Relaxed crystal structures

YB (R-3m), relaxed in r2SCAN+D4:
{"group": "R-3m", "cell": {"a": 3.339, "c": 21.196}, "sites": [["Y", "6c", 0, 0, 0.088], ["B", "6c", 0, 0, 0.3327]]}

TbBr (R-3m), relaxed in r2SCAN+D4:
{"group": "R-3m", "cell": {"a": 3.791, "c": 29.713}, "sites": [["Tb", "6c", 0, 0, 0.1201], ["Br", "6c", 0, 0, 0.3889]]}

TbBr (R-3m), no spin, relaxed in r2SCAN+D4:
{"group": "R-3m", "cell": {"a": 3.789, "c": 30.004}, "sites": [["Tb", "6c", 0, 0, 0.1194], ["Br", "6c", 0, 0, 0.3883]]}

HfBr (R-3m), relaxed in r2SCAN+D4:
{"group": "R-3m", "cell": {"a": 3.47, "c": 28.267}, "sites": [["Hf", "6c", 0, 0, 0.2064], ["Br", "6c", 0, 0, 0.3935]]}

TaSe (R-3m), relaxed in r2SCAN+D4:
{"group": "R-3m", "cell": {"a": 3.329, "c": 26.639}, "sites": [["Ta", "6c", 0, 0, 0.1261], ["Se", "6c", 0, 0, 0.3949]]}

ZrBr (R-3m), relaxed in r2SCAN+D4:
{"group": "R-3m", "cell": {"a": 3.526, "c": 28.458}, "sites": [["Zr", "6c", 0, 0, 0.2077], ["Br", "6c", 0, 0, 0.3928]]}

HfCl (R-3m), relaxed in r2SCAN+D4:
{"group": "R-3m", "cell": {"a": 3.374, "c": 26.877}, "sites": [["Hf", "6c", 0, 0, 0.2091], ["Cl", "6c", 0, 0, 0.3928]]}

ZrCl (R-3m), relaxed in r2SCAN+D4:
{"group": "R-3m", "cell": {"a": 3.437, "c": 26.982}, "sites": [["Zr", "6c", 0, 0, 0.1228], ["Cl", "6c", 0, 0, 0.3919]]}

ScBr (R-3m), relaxed in r2SCAN+D4:
{"group": "R-3m", "cell": {"a": 3.581, "c": 28.165}, "sites": [["Sc", "6c", 0, 0, 0.2108], ["Br", "6c", 0, 0, 0.3928]]}

ScBr (R-3m), no spin, relaxed in r2SCAN+D4:
{"group": "R-3m", "cell": {"a": 3.621, "c": 27.96}, "sites": [["Sc", "6c", 0, 0, 0.2119], ["Br", "6c", 0, 0, 0.3927]]}
